Relaxed structures from a DFT study of these cases:
- PH3 adsorbed on amorphous Si3N4 with 4.3 NH2 and 4.3 NH per nm²
- the reaction PH3 → PH2* + H* (with the H going to the surface's N, opening one of the surface's Si-N bonds) on amorphous Si3N4 with 4.3 NH2 and 4.3 NH per nm²
- the reaction N-H* + PH3 → N-PH2* + H2 on amorphous Si3N4 with 4.3 NH2 and 4.3 NH per nm²

They can include metastable forms and reference structures, such as a clean host or a free molecule. Learned potentials proposed many of the starting structures, and made any amorphous part.

A slab (H29N46PSi31), relaxed in r2SCAN+rVV10 with the first 39 atoms held:
107
Lattice="10.7284 0 0 0.5929 10.8538 0 0 0 27.5" pbc="T T F"
H 2.188 4.547 6
H 5.754 2.33 6.18
H 10.494 4.26 6.169
H 3.997 7.335 6.398
H 6.981 8.052 6.418
H 3.483 2.948 6.589
H 6.258 10.457 6.727
H 5.228 4.858 6.786
Si 1.007 4.578 6.898
H 1.956 8.568 7.009
H 10.335 1.802 7.178
N 3.734 6.919 7.282
Si 5.192 1.868 7.478
N 3.711 2.662 7.536
N 8.811 6.255 7.483
H 2.967 10.382 7.474
N 5.474 0.144 7.553
H 8.732 0.884 7.606
H 11.187 8.916 7.608
N 0.959 6.191 7.706
Si 7.428 7.49 7.714
N 8.138 0.096 7.828
Si 4.791 5.75 7.882
Si 2.231 7.385 7.867
N 10.335 8.554 8.019
N 1.193 3.546 8.276
Si 10.277 6.88 8.401
N 3.258 10.443 8.433
Si 10.619 2.415 8.501
N 6.178 6.616 8.522
Si 6.696 0.455 8.708
N 6.376 2.136 8.84
Si 2.89 3.427 8.774
Si 9.291 9.658 8.783
Si 8.696 4.95 8.914
N 7.897 8.588 8.904
N 9.094 3.269 8.985
N 3.942 4.813 9.137
N 2.371 7.853 9.543
Si 2.263 0.796 9.616
N 0.541 1.137 9.56
Si 3.484 9.263 9.631
Si 7.498 3.028 9.838
N 9.794 5.969 9.783
N 7.275 4.74 9.894
N 3.083 2.261 9.995
N 4.979 8.626 10
Si 6.638 8.918 10.04
Si 6.424 6.2 10.215
N 7.105 10.531 10.345
N 9.65 10.518 10.317
Si 3.92 5.094 10.823
N 3.426 10.561 10.81
Si 10.532 0.265 10.903
Si 1.964 7.064 11.104
N 7.034 7.59 11.099
N 5.013 6.281 11.25
N 2.297 5.338 11.281
Si 10.029 5.746 11.437
N 7.789 2.456 11.459
Si 8.429 10.331 11.51
Si 3.651 2.447 11.622
N 4.639 3.789 11.601
Si 4.702 7.944 11.616
N 0.964 9.674 11.615
N 10.51 4.114 11.787
N 11.107 7.045 11.758
N 3.035 7.987 12.144
N 4.742 1.267 12.236
N 10.496 1.358 12.268
Si 9.447 2.759 12.27
Si 4.372 10.705 12.272
Si 1.429 4.235 12.366
Si 10.637 8.569 12.426
N 8.96 8.857 12.374
Si 6.449 1.758 12.533
H 5.1 4.032 12.47
N 8.725 6.025 12.512
Si 7.914 7.511 12.545
N 2.214 2.697 12.566
N 5.261 9.278 12.587
Si 2.14 9.357 12.847
N 7.383 0.378 12.896
H 8.553 5.324 13.22
Si 1.28 1.388 13.27
N 2.94 10.817 13.326
H 5.757 9.12 13.458
H 7.903 10.686 13.741
N 6.273 2.867 13.843
N 9.082 3.203 13.918
N 0.86 8.79 13.874
H 7.125 3.401 14.023
N 1.313 4.836 13.997
N 7.032 7.629 14.036
H 1.024 5.805 14.07
H 9.846 3.76 14.294
H 6.4 6.871 14.263
H 8.942 2.412 14.537
H 2.156 4.708 14.544
H 0.957 8.142 14.64
H 7.609 7.819 14.846
N 0.859 1.651 14.911
P 5.107 2.801 15.087
H 4.698 4.176 15.144
H 0.701 2.606 15.2
H 1.517 1.214 15.541
H 5.959 2.979 16.218

A slab (H29N46PSi31), relaxed in r2SCAN+rVV10 with the first 39 atoms held:
107
Lattice="10.7284 0 0 0.5929 10.8538 0 0 0 27.5" pbc="T T F"
H 2.188 4.547 6
H 5.754 2.33 6.18
H 10.494 4.26 6.169
H 3.997 7.335 6.398
H 6.981 8.052 6.418
H 3.483 2.948 6.589
H 6.258 10.457 6.727
H 5.228 4.858 6.786
Si 1.007 4.578 6.898
H 1.956 8.568 7.009
H 10.335 1.802 7.178
N 3.734 6.919 7.282
Si 5.192 1.868 7.478
N 3.711 2.662 7.536
N 8.811 6.255 7.483
H 2.967 10.382 7.474
N 5.474 0.144 7.553
H 8.732 0.884 7.606
H 11.187 8.916 7.608
N 0.959 6.191 7.706
Si 7.428 7.49 7.714
N 8.138 0.096 7.828
Si 4.791 5.75 7.882
Si 2.231 7.385 7.867
N 10.335 8.554 8.019
N 1.193 3.546 8.276
Si 10.277 6.88 8.401
N 3.258 10.443 8.433
Si 10.619 2.415 8.501
N 6.178 6.616 8.522
Si 6.696 0.455 8.708
N 6.376 2.136 8.84
Si 2.89 3.427 8.774
Si 9.291 9.658 8.783
Si 8.696 4.95 8.914
N 7.897 8.588 8.904
N 9.094 3.269 8.985
N 3.942 4.813 9.137
N 2.371 7.853 9.543
Si 2.262 0.796 9.616
N 0.541 1.136 9.559
Si 3.484 9.262 9.631
Si 7.498 3.028 9.836
N 9.794 5.97 9.783
N 7.275 4.74 9.894
N 3.083 2.261 9.994
N 4.979 8.627 10
Si 6.638 8.919 10.04
Si 6.424 6.2 10.215
N 7.105 10.531 10.345
N 9.648 10.518 10.317
Si 3.922 5.092 10.825
N 3.423 10.561 10.81
Si 10.531 0.265 10.901
Si 1.963 7.063 11.104
N 7.034 7.59 11.099
N 5.013 6.281 11.248
N 2.297 5.337 11.281
Si 10.027 5.747 11.438
N 7.79 2.456 11.456
Si 8.427 10.334 11.512
Si 3.65 2.446 11.621
N 4.637 3.789 11.61
Si 4.702 7.944 11.615
N 0.964 9.674 11.614
N 10.508 4.114 11.786
N 11.107 7.046 11.758
N 3.035 7.986 12.144
N 4.74 1.267 12.232
N 10.494 1.356 12.266
Si 9.447 2.759 12.27
Si 4.372 10.704 12.269
Si 1.427 4.235 12.364
Si 10.636 8.57 12.426
N 8.959 8.86 12.375
Si 6.448 1.763 12.528
H 5.087 4.024 12.488
N 8.724 6.027 12.513
Si 7.914 7.512 12.547
N 2.209 2.695 12.562
N 5.261 9.277 12.587
Si 2.141 9.356 12.845
N 7.378 0.382 12.898
H 8.547 5.324 13.218
Si 1.278 1.386 13.266
N 2.941 10.817 13.326
H 5.751 9.116 13.461
H 7.887 10.683 13.739
N 6.268 2.87 13.846
N 9.087 3.198 13.918
N 0.861 8.792 13.874
N 1.312 4.834 13.996
N 7.033 7.632 14.039
H 7.139 3.364 14.05
H 1.005 5.797 14.07
H 9.846 3.762 14.292
H 6.419 6.862 14.276
H 8.961 2.405 14.538
H 2.157 4.723 14.544
H 3.987 2.792 14.641
H 0.959 8.141 14.638
H 7.611 7.838 14.843
N 0.862 1.656 14.906
H 0.728 2.607 15.218
P 5.281 2.717 15.233
H 5.166 1.299 15.379
H 1.443 1.15 15.558
